Relaxed surfaces of Cs3RbPtTe (Pmc21)

Miller indices refer to the conventional cell with roughly a = 5.5 Å, b = 10.5 Å, c = 8.8 Å. A slab's termination, or an adsorbate's site, needn't be the most stable one. Unless it was free, the lattice is the bulk crystal's, which may come from another functional.

A (010) slab (12 Cs, 4 Pt, 4 Rb and 4 Te atoms), relaxed in r2SCAN+rVV10:
24
Lattice="5.5618 0 0 0 8.7347 0 0 0 36.1845" pbc="T T F"
Cs 2.781 8.327 8.297
Cs 0 3.459 8.872
Pt 0 6.688 9.279
Rb 2.781 5.753 10.93
Te 2.781 2.22 11.085
Cs 0 8.5 12.076
Cs 0 4.07 13.503
Te 2.781 6.607 14.339
Rb 2.781 1.465 14.681
Pt 0 2.221 16.496
Cs 0 7.575 16.501
Cs 2.781 4.439 17.357
Cs 2.781 0.072 18.827
Cs 0 3.207 19.683
Pt 0 6.589 19.689
Rb 2.781 5.833 21.503
Te 2.781 2.239 21.846
Cs 0 8.438 22.682
Cs 0 4.133 24.108
Te 2.781 6.588 25.1
Rb 2.781 1.385 25.254
Pt 0 2.321 26.905
Cs 0 7.826 27.312
Cs 2.781 3.96 27.888

A (110) slab (18 Cs, 6 Pt, 6 Rb and 6 Te atoms), relaxed in r2SCAN+rVV10 with the first 16 atoms held:
36
Lattice="8.7347 0 0 0 12.0242 0 0 0 30.4717" pbc="T T F"
Cs 8.389 4.023 12.404
Cs 4.486 10.066 12.42
Cs 4.022 5.429 13.137
Cs 0.118 11.41 13.121
Rb 5.794 1.649 14.302
Cs 7.557 7.99 14.473
Pt 2.202 8.112 14.537
Te 2.23 2.14 14.558
Te 6.598 4.739 15.914
Pt 6.569 10.791 15.935
Cs 3.19 10.913 15.998
Rb 1.427 5.23 16.17
Cs 8.389 1.45 17.335
Cs 4.486 7.493 17.351
Cs 4.022 2.856 18.068
Cs 0.118 8.838 18.052
Cs 3.535 8.142 8.446
Cs 0.553 1.64 8.7
Rb 5.864 4.286 9.305
Cs 7.44 10.472 9.284
Te 2.309 4.735 9.529
Pt 1.933 10.679 10.038
Te 6.417 7.375 10.887
Pt 6.806 1.362 11.002
Cs 3.499 1.485 11.017
Rb 1.202 7.672 11.335
Rb 5.569 11.231 19.136
Cs 7.867 5.394 19.455
Pt 2.438 5.517 19.47
Te 2.05 11.528 19.585
Pt 6.3 8.224 20.434
Te 6.676 2.144 20.943
Rb 1.496 2.593 21.167
Cs 3.073 8.431 21.188
Cs 4.921 5.238 21.772
Cs 7.902 10.761 22.025

A (001) slab (12 Cs, 4 Pt, 4 Rb and 4 Te atoms), relaxed in r2SCAN+rVV10 with the first 12 atoms held:
24
Lattice="5.5618 0 0 0 10.6606 0 0 0 33.3856" pbc="T T F"
Cs 2.781 0.758 12.557
Rb 2.781 7.35 13.866
Pt 0 9.15 14.641
Te 2.781 3.865 14.669
Cs 0 1.649 15.628
Cs 0 6.123 16.461
Cs 2.781 9.902 16.925
Rb 2.781 3.311 18.233
Pt 0 1.51 19.008
Te 2.781 6.796 19.036
Cs 0 9.012 19.996
Cs 0 4.538 20.828
Cs 2.781 10.163 8.599
Rb 2.781 3.454 9.225
Pt 0 1.384 10.064
Te 2.781 6.806 10.271
Cs 0 8.897 11.317
Cs 0 4.517 11.974
Cs 2.781 0.789 21.428
Rb 2.781 7.483 22.575
Pt 0 9.113 23.222
Te 2.781 3.939 23.673
Cs 0 1.42 24.598
Cs 0 6.162 25.024

A (111) slab (18 Cs, 6 Pt, 6 Rb and 6 Te atoms), relaxed in r2SCAN+rVV10 with the first 14 atoms held:
36
Lattice="10.3552 0 0 2.9873 11.6473 0 0 0 29.0653" pbc="T T F"
Rb 9.369 4.611 12.287
Cs 5.678 2.709 12.484
Cs 1.594 1.613 12.763
Cs 12.349 10.393 13.303
Pt 8.529 1.851 14.09
Te 10.046 7.628 14.086
Cs 8.265 10.928 14.299
Cs 6.38 6.624 14.695
Pt 4.845 9.788 15.02
Te 3.375 4 15.052
Rb 2.697 7.363 16.061
Cs 10.064 4.228 16.204
Rb 6.381 2.722 16.581
Cs 2.69 0.819 16.778
Cs 10.028 5.883 8.446
Cs 1.85 0.199 8.609
Cs 4.171 3.358 8.946
Te 12.607 9.432 9.689
Pt 1.007 3.349 9.88
Cs 8.358 1.358 10.157
Te 6.606 5.802 10.449
Cs 9.036 9.038 10.615
Pt 4.37 0.24 10.853
Rb 5.377 9.116 11.559
Cs 2.674 6.116 11.766
Cs 12.107 11.219 17.374
Cs 9.273 8.578 17.799
Pt 5.569 0.168 18.413
Te 7.133 5.597 18.629
Cs 5.109 8.838 18.612
Cs 3.484 4.745 18.874
Pt 12.328 7.824 19.033
Te 0.675 2.133 19.621
Cs 7.471 2.191 20.4
Rb 10.272 5.646 20.366
Rb 3.498 0.522 20.796
